Relaxed structures: amorphous Zr86Hf14 oxide

A learned potential made each cell by melting and quenching, and DFT then relaxed it at 0 K.

A cell of the glass, with its volume free (Hf5O68Zr29), relaxed in r2SCAN+rVV10:
102
Lattice="10.7287 0 0 0 10.7287 0 0 0 10.7287" pbc="T T T"
O 0.267 4.272 0.188
O 4.151 10.315 0.153
O 1.526 9.157 0.259
Hf 9.218 3.196 0.542
Zr 5.777 8.778 0.606
O 2.15 5.937 0.73
O 2.792 2.276 0.756
Zr 1.434 0.567 0.873
O 8.48 1.36 1.114
O 7.987 8.155 1.065
Zr 9.939 8.811 1.114
O 6.667 10.521 1.1
O 5.343 2.389 1.21
Zr 5.845 4.496 1.342
O 9.131 5.535 1.516
Zr 2.616 7.818 1.569
Zr 0.492 5.435 1.904
O 10.721 10.463 2.013
O 7.544 3.445 2.054
O 0.374 7.53 2.225
O 4.607 8.203 2.204
Zr 6.921 1.363 2.496
O 10.006 3.321 2.456
Zr 3.689 2.334 2.644
O 4.355 4.274 2.699
O 1.828 3.893 2.824
O 6.627 5.774 2.785
O 2.503 9.505 2.782
O 1.766 1.317 2.971
O 4.905 0.717 3.086
O 2.391 6.529 3.251
Zr 8.428 4.746 3.467
O 10.412 5.443 3.815
Zr 0.449 2.73 3.941
O 6.374 8.849 3.86
Zr 4.336 9.639 3.891
O 7.961 0.334 3.984
O 9.819 9.117 3.975
Zr 0.923 10.214 3.999
Zr 2.898 4.974 4.236
O 6.822 2.566 4.273
Zr 6.049 6.878 4.431
O 8.305 7.09 4.478
Zr 10.406 7.275 4.699
O 10.501 0.992 4.763
O 3.787 2.717 4.75
O 9.325 3.412 4.971
O 4.764 5.358 5.017
Hf 8.035 9.243 4.966
O 4.185 7.944 5.081
O 2.732 10.561 5.105
O 1.282 8.396 5.236
O 7.232 5.157 5.363
Zr 5.76 3.646 5.542
O 1.306 3.799 5.524
Zr 8.417 1.566 5.629
O 5.218 10.543 5.732
O 2.538 5.787 6.201
Hf 3.72 1.089 6.304
O 6.66 7.91 6.326
O 10.141 6.024 6.359
Hf 2.727 7.694 6.457
O 9.349 8.309 6.511
O 7.703 10.502 6.615
O 7.139 2.668 6.806
Zr 10.244 4.042 6.832
Zr 8.145 6.466 6.879
O 4.546 2.952 7.049
O 2.019 1.768 7.087
O 9.814 2.074 7.107
Zr 2.676 3.855 7.286
Zr 5.893 9.555 7.403
O 8.654 4.665 7.908
O 4.259 8.094 7.898
O 10.689 10.41 7.9
O 6.053 5.278 8.034
O 4.19 0.048 8.116
O 1.558 8.286 8.129
O 0.872 3.754 8.357
Zr 0.51 1.435 8.506
Zr 10.151 8.612 8.464
Zr 7.066 3.488 8.651
O 2.917 5.424 8.702
O 8.297 7.33 8.688
O 3.197 2.889 9.102
Zr 4.723 6.236 9.232
Zr 2.946 9.318 9.332
O 6.149 1.757 9.415
O 6.486 9.596 9.361
O 8.635 2.273 9.454
O 2.137 0.483 9.581
O 9.349 9.877 10.04
Zr 7.78 0.452 10.145
Zr 4.252 1.456 10.066
Zr 2.239 4.229 10.309
O 10.17 7.405 10.328
O 7.586 4.485 10.463
O 3.863 7.827 10.466
O 0.154 1.715 10.613
O 4.481 4.709 10.581
Hf 8.269 6.53 10.586
O 6.199 6.76 10.657

A cell of the glass, with its volume free (Hf4O66Zr29), relaxed in r2SCAN+rVV10:
99
Lattice="10.6978 0 0 0 10.6978 0 0 0 10.6978" pbc="T T T"
O 2.988 1.435 0.039
O 1.98 4.25 0.057
O 6.112 1.499 0.438
O 4.495 4.093 0.425
O 8.867 6.172 0.625
Zr 10.657 4.652 0.7
O 8.169 0.237 0.887
Zr 1.147 7.8 0.983
Zr 4.492 8.018 1.089
O 10.063 8.819 1.095
O 2.599 9.432 1.102
Hf 10.143 0.149 1.151
O 0.954 2.45 1.239
O 7.157 3.813 1.169
Zr 3.155 2.978 1.532
Zr 7.781 7.685 1.534
O 6.122 9.347 1.482
O 5.976 6.628 1.636
O 2.868 6.691 1.641
Zr 7.589 1.934 2.049
O 9.749 3.776 2.298
O 0.306 6.068 2.31
O 0.815 0.205 2.675
O 3.233 1.32 2.728
Hf 6.222 4.867 2.725
O 9.366 1.318 2.796
O 4.17 8.721 3.018
O 4.704 3.547 3.103
O 2.066 3.979 3.073
O 8 6.203 3.128
Zr 0.445 2.324 3.234
O 1.366 8.172 3.294
Zr 2.522 10.01 3.345
Zr 2.114 6.035 3.44
O 7.602 8.65 3.383
O 6.54 1.059 3.46
Zr 5.865 9.791 3.523
O 7.55 3.523 3.711
Zr 9.584 5.079 3.831
O 5.725 6.012 4.329
Zr 3.69 2.132 4.577
O 4.146 10.645 4.622
O 1.662 1.807 4.833
O 10.528 3.607 4.881
O 0.443 6.113 4.933
Zr 7.34 7.27 4.949
O 3.097 6.518 5.107
Zr 0.239 8.253 5.112
Zr 7.253 2.269 5.343
O 1.41 9.913 5.265
O 5.9 8.817 5.36
O 8.5 5.598 5.56
O 8.993 8.494 5.642
O 5.364 1.737 5.777
O 3.574 3.82 5.911
O 7.284 0.321 6.046
Zr 4.637 5.579 5.968
O 6.197 3.909 6.288
Zr 1.284 0.82 6.62
O 3.298 1.209 6.626
Zr 5.113 10.403 6.628
O 8.618 2.96 6.679
Zr 0.469 4.662 6.771
O 6.475 6.563 6.799
O 0.761 7.902 6.92
O 9.981 0.494 7.058
Hf 7.696 4.829 7.334
Zr 8.488 9.835 7.255
Zr 4.532 2.668 7.491
O 0.576 2.744 7.616
O 3.603 9.353 7.641
O 4.168 6.588 7.716
O 9.71 5.405 7.883
O 1.875 5.542 7.942
Zr 2.421 7.704 7.867
O 6.48 9.268 7.986
O 5.256 1.02 8.516
Zr 9.274 2.07 8.495
O 9.355 8.569 8.525
O 1.789 0.546 8.596
O 5.201 4.314 8.629
O 2.972 3.15 8.678
Zr 5.937 7.407 8.723
O 8.037 0.496 8.869
O 7.681 3.325 8.932
O 7.405 6.013 9.008
Zr 9.265 6.867 9.424
Zr 3.421 5.039 9.458
Hf 1.371 2.324 9.74
O 1.993 8.426 9.675
Zr 3.062 10.278 9.806
O 10.197 3.452 9.859
O 10.483 0.94 10.055
O 4.508 6.726 10.112
O 4.824 9.289 10.067
Zr 6.661 10.374 10.144
Zr 6.158 3.279 10.23
O 0.449 6.445 10.299
O 7.372 8.246 10.255

A cell of the glass, with its volume free (Hf5O68Zr29), relaxed in r2SCAN+rVV10:
102
Lattice="10.7859 0 0 0 10.7859 0 0 0 10.7859" pbc="T T T"
O 3.83 9.442 0.124
O 7.142 1.317 0.189
O 6.231 3.809 0.179
O 4.417 1.968 0.251
Zr 8.19 4.492 0.621
Zr 4.944 5.447 0.632
O 1.916 1.709 1.157
Zr 1.044 5.684 1.222
O 9.809 5.882 1.224
Zr 8.526 7.591 1.213
Zr 0.046 0.621 1.272
O 3.206 4.403 1.289
Zr 5.332 8.589 1.308
O 8.861 10.519 1.482
O 5.377 10.639 1.578
Zr 3.23 10.774 1.613
Hf 5.922 1.81 1.709
O 6.974 5.904 1.829
O 1.145 9.94 1.885
O 0.779 3.944 2.246
O 4.472 6.814 2.181
O 8.283 3.453 2.346
O 7.02 8.575 2.547
O 9.655 8.213 2.697
Zr 2.688 3.132 2.806
O 1.592 6.921 2.758
O 10.264 1.431 3.006
O 3.965 1.482 3.021
O 5.573 3.42 3.035
O 3.593 9.378 3.003
Zr 8.085 10.074 3.301
O 6.881 0.966 3.382
Zr 10.068 3.489 3.533
Zr 6.893 4.988 3.745
Zr 0.62 8.528 3.708
Zr 3.481 6.692 3.987
O 2.919 4.722 4.092
O 8.848 4.892 4.232
O 1.372 2.578 4.297
O 9.721 10.025 4.518
O 1.507 10.321 4.499
Zr 5.647 1.976 4.738
O 7.637 6.723 4.784
Zr 0.113 0.956 5.047
O 5.269 5.753 4.964
O 2.21 7.909 5.012
O 4.694 8.205 4.974
Hf 3.314 9.656 5.111
O 9.533 2.51 5.266
O 0.324 4.905 5.256
O 10.343 7.712 5.404
O 6.638 3.67 5.459
O 7.283 9.38 5.644
O 4.694 0.338 5.753
Zr 1.934 3.957 5.841
O 4.011 2.861 5.858
Zr 9.384 5.969 5.86
Zr 6.243 7.45 5.961
O 7.047 1.268 6.057
Zr 9.275 9.105 6.477
O 1.481 1.56 6.562
O 9.759 0.378 6.745
O 3.313 5.339 6.82
Zr 5.225 4.462 6.892
Zr 8.453 2.487 7.024
O 8.297 7.314 7.195
O 2.805 10.181 7.159
Zr 3.422 1.412 7.29
O 9.083 4.511 7.288
Zr 6.466 10.521 7.26
O 6.012 6.169 7.619
O 1.531 3.986 7.841
O 5.469 8.715 7.781
O 10.761 9.223 7.836
O 6.721 3.44 8.025
O 10.188 2.321 8.141
Zr 0.515 0.48 8.304
O 2.669 7.687 8.288
O 7.928 9.437 8.383
O 4.947 0.462 8.538
O 4.236 2.954 8.461
O 0.264 6.251 8.464
O 7.56 1.065 8.551
Hf 2.344 5.767 8.65
Hf 10.477 4.209 8.781
Zr 3.575 9.287 8.87
Zr 7.018 7.509 8.992
O 2.186 1.518 9.058
Zr 6 2.212 9.42
Zr 0.522 8.137 9.469
O 1.641 9.839 9.606
O 3.843 4.951 9.739
O 10.157 0.505 10.077
Hf 2.871 3.037 10.186
O 7.971 6.251 10.169
Zr 8.269 10.525 10.197
O 9.41 3.529 10.3
O 1.261 4.349 10.26
O 5.294 7.157 10.433
O 9.641 8.532 10.522
O 1.751 6.904 10.574
O 7.066 8.848 10.77

A cell of the glass, with its volume free (Hf4O66Zr29), relaxed in r2SCAN+rVV10:
99
Lattice="10.6493 0 0 0 10.6493 0 0 0 10.6493" pbc="T T T"
O 8.772 0.464 0.044
Zr 0.346 3.035 0.089
Zr 4.212 3.542 0.088
O 1.591 6.729 0.051
O 10.512 9.132 0.333
O 6.307 3.887 0.392
O 4.16 5.723 0.41
Zr 7.185 1.828 0.474
O 4.889 8.584 0.456
O 7.776 8.252 0.597
Zr 1.798 8.763 0.691
O 6.097 0.117 0.832
O 0.812 1.232 0.827
O 3.407 1.811 0.808
O 9.097 3.16 1.187
O 9.353 5.708 1.212
O 6.841 6.058 1.251
O 3.446 10.115 1.666
O 0.956 4.205 1.764
Zr 2.48 5.59 1.792
Zr 9.967 0.049 1.876
O 4.008 4.067 2.217
O 6.638 2.439 2.297
Zr 8.465 7.124 2.296
O 2.346 7.534 2.256
Zr 5.539 9.403 2.315
O 1.16 9.85 2.447
Zr 2.306 1.147 2.485
Zr 6.189 4.493 2.502
Zr 9.773 4.277 2.873
O 9.51 8.798 2.886
O 8.293 0.341 3.086
O 0.238 1.559 3.171
O 6.92 8.184 3.381
O 5.384 0.305 3.479
O 7.899 5.22 3.52
O 5.134 5.82 3.619
O 10.169 6.273 3.604
O 4.323 8.423 3.732
O 2.274 5.449 3.944
Zr 2.344 8.767 3.875
O 2.993 2.417 4.03
Zr 6.736 1.525 4.137
O 8.594 2.857 4.192
O 2.679 0.035 4.261
O 5.974 3.493 4.528
Zr 3.835 4.292 4.522
Zr 8.659 9.436 4.628
O 0.175 3.977 4.655
Zr 5.553 7.341 4.938
Zr 10.36 1.956 5.079
Zr 0.52 5.92 5.278
O 10.354 10.487 5.319
O 1.456 7.826 5.351
O 7.615 0.273 5.572
Zr 7.884 4.196 5.682
Hf 3.128 1.229 5.814
O 7.244 8.413 5.843
O 4.222 5.947 5.967
O 9.664 8.078 6.079
O 5.172 0.993 6.161
O 6.788 6.027 6.212
O 1.303 2.058 6.337
O 3.697 3.303 6.356
O 9.303 5.508 6.417
O 4.786 8.683 6.382
O 9.052 2.61 6.634
O 2.367 10.087 6.778
Zr 0.47 9.301 6.898
Zr 6.367 9.957 7.023
O 6.524 3.687 7.158
Hf 8.237 7.14 7.232
O 1.381 5.127 7.341
Zr 5.254 5.394 7.553
Zr 5.342 2.18 7.86
Zr 2.079 3.213 7.957
Zr 3.464 8.757 7.973
O 7.111 0.939 8.115
O 3.326 1.61 8.135
O 1.521 7.926 8.072
O 9.822 10.296 8.169
Hf 9.067 1.592 8.313
O 7.382 8.693 8.379
O 4.561 7.032 8.623
O 4.93 10.109 8.585
O 4.365 4.006 8.717
O 0.313 2.317 8.814
O 9.624 7.369 8.809
O 7.056 5.952 8.975
Zr 0.699 6.21 8.982
O 8.153 2.904 9.521
O 10.09 4.739 9.61
Zr 8.834 9.138 9.814
O 2.723 9.617 9.774
O 5.38 1.9 9.912
O 2.137 3.871 10.005
Zr 8.202 4.827 10.376
Zr 5.653 6.955 10.427
Hf 4.3 0.142 10.467
